Relaxed surfaces of Zn9Se8Cl2 (P-4m2)

Miller indices refer to the conventional cell with roughly a = 4.0 Å, c = 27.4 Å. A slab's termination, or an adsorbate's site, needn't be the most stable one. Unless it was free, the lattice is the bulk crystal's, which may come from another functional.

A (001) slab (2 Cl, 8 Se and 9 Zn atoms), relaxed in r2SCAN+rVV10:
19
Lattice="3.9618 0 0 0 3.9618 0 0 0 39.063" pbc="T T F"
Cl 1.981 0 6.954
Zn 0 0 8.19
Se 0 1.981 9.591
Zn 1.981 1.981 11.008
Se 1.981 0 12.431
Zn 0 0 13.85
Se 0 1.981 15.271
Zn 1.981 1.981 16.691
Se 1.981 0 18.111
Zn 0 0 19.532
Se 0 1.981 20.952
Zn 1.981 1.981 22.372
Se 1.981 0 23.792
Zn 0 0 25.213
Se 0 1.981 26.632
Zn 1.981 1.981 28.055
Se 1.981 0 29.472
Zn 0 0 30.873
Cl 0 1.981 32.109

A (001) slab (4 Cl, 16 Se and 18 Zn atoms), relaxed in r2SCAN+rVV10 with the first 20 atoms held:
38
Lattice="3.9618 0 0 0 3.9618 0 0 0 66.4721" pbc="T T F"
Zn 0 0 19.532
Se 0 1.981 20.953
Zn 1.981 1.981 22.374
Se 1.981 0 23.795
Zn 0 0 25.216
Se 0 1.981 26.637
Zn 1.981 1.981 28.059
Se 1.981 0 29.475
Zn 0 0 30.871
Cl 0 1.981 32.093
Cl 1.981 0 34.379
Zn 0 0 35.601
Se 0 1.981 36.997
Zn 1.981 1.981 38.413
Se 1.981 0 39.835
Zn 0 0 41.256
Se 0 1.981 42.677
Zn 1.981 1.981 44.098
Se 1.981 0 45.519
Zn 0 0 46.941
Cl 1.981 0 6.954
Zn 0 0 8.19
Se 0 1.981 9.591
Zn 1.981 1.981 11.008
Se 1.981 0 12.431
Zn 0 0 13.85
Se 0 1.981 15.271
Zn 1.981 1.981 16.691
Se 1.981 0 18.111
Se 0 1.981 48.361
Zn 1.981 1.981 49.781
Se 1.981 0 51.201
Zn 0 0 52.622
Se 0 1.981 54.041
Zn 1.981 1.981 55.464
Se 1.981 0 56.881
Zn 0 0 58.282
Cl 0 1.981 59.518
